Relaxed crystal structures

ScZn12 (I4/mmm), relaxed in r2SCAN:
{"group": "I4/mmm", "cell": {"a": 8.659, "c": 5.099}, "sites": [["Sc", "2a", 0, 0, 0], ["Zn", "8f", 0.25, 0.25, 0.25], ["Zn", "8i", 0.3518, 0, 0], ["Zn", "8j", 0.2858, 0.5, 0]]}

Y2MgZn3 (P-3m1), relaxed in r2SCAN:
{"group": "P-3m1", "cell": {"a": 4.874, "c": 12.096}, "sites": [["Y", "1a", 0, 0, 0], ["Y", "1b", 0, 0, 0.5], ["Y", "2d", "1/3", "2/3", 0.1801], ["Mg", "2d", "1/3", "2/3", 0.6631], ["Zn", "2c", 0, 0, 0.255], ["Zn", "2d", "1/3", "2/3", 0.4226], ["Zn", "2d", "1/3", "2/3", 0.9137]]}

Y2MgZn3 (P-3m1), relaxed in r2SCAN:
{"group": "P-3m1", "cell": {"a": 4.875, "c": 6.062}, "sites": [["Mg", "1a", 0, 0, 0], ["Y", "2d", "1/3", "2/3", 0.3039], ["Zn", "1b", 0, 0, 0.5], ["Zn", "2d", "1/3", "2/3", 0.8202]]}

YZn11Al (C2/m), relaxed in r2SCAN:
{"group": "C2/m", "cell": {"a": 5.217, "b": 12.341, "c": 6.692, "beta": 112.66}, "sites": [["Y", "2a", 0, 0, 0], ["Zn", "2d", 0, 0.5, 0.5], ["Zn", "4e", 0.25, 0.25, 0], ["Zn", "8j", 0.106, 0.39, 0.217], ["Zn", "8j", 0.1779, 0.178, 0.3537], ["Al", "2c", 0, 0, 0.5]]}

SrAu4Zn6 (P-6m2), relaxed in r2SCAN:
{"group": "P-6m2", "cell": {"a": 7.343, "c": 4.286}, "sites": [["Sr", "1a", 0, 0, 0], ["Au", "1c", "1/3", "2/3", 0], ["Au", "3k", 0.8011, 0.1989, 0.5], ["Zn", "3j", 0.5396, 0.4604, 0], ["Zn", "3k", 0.208, 0.792, 0.5]]}

YZn11Al (Imm2), relaxed in r2SCAN:
{"group": "Imm2", "cell": {"a": 5.177, "b": 8.762, "c": 8.734}, "sites": [["Y", "2a", 0, 0, 0], ["Al", "2a", 0, 0, 0.357], ["Zn", "2a", 0, 0, 0.6484], ["Zn", "4d", 0, 0.3542, -0.001], ["Zn", "2b", 0, 0.5, 0.2792], ["Zn", "2b", 0, 0.5, 0.7199], ["Zn", "4d", 0, 0.2852, 0.4992], ["Zn", "8e", 0.2505, 0.2513, 0.2486]]}
